Relaxed structures: Ta3Mn8Zn

In Ta3Mn8Zn, every Zn atom was replaced by Mg, Cd or Hg. Each began in the structure of Ta3Mn8Zn, and the atoms and the lattice relaxed within its symmetry.

Ta3Mn8Mg (P3m1), held on the lattice of Ta3Mn8Zn, spin-polarized, relaxed in PBEsol:
{"group": "P3m1", "cell": {"a": 4.699, "c": 7.763}, "sites": [["Mg", "1b", "1/3", "2/3", 0.8794], ["Mn", "1c", "2/3", "1/3", 0.435], ["Mn", "1c", "2/3", "1/3", 0.9414], ["Mn", "3d", 0.0124, 0.5062, 0.1917], ["Mn", "3d", 0.3245, 0.1623, 0.6908], ["Ta", "1a", 0, 0, 0.001], ["Ta", "1a", 0, 0, 0.3778], ["Ta", "1b", "1/3", "2/3", 0.5136]]}
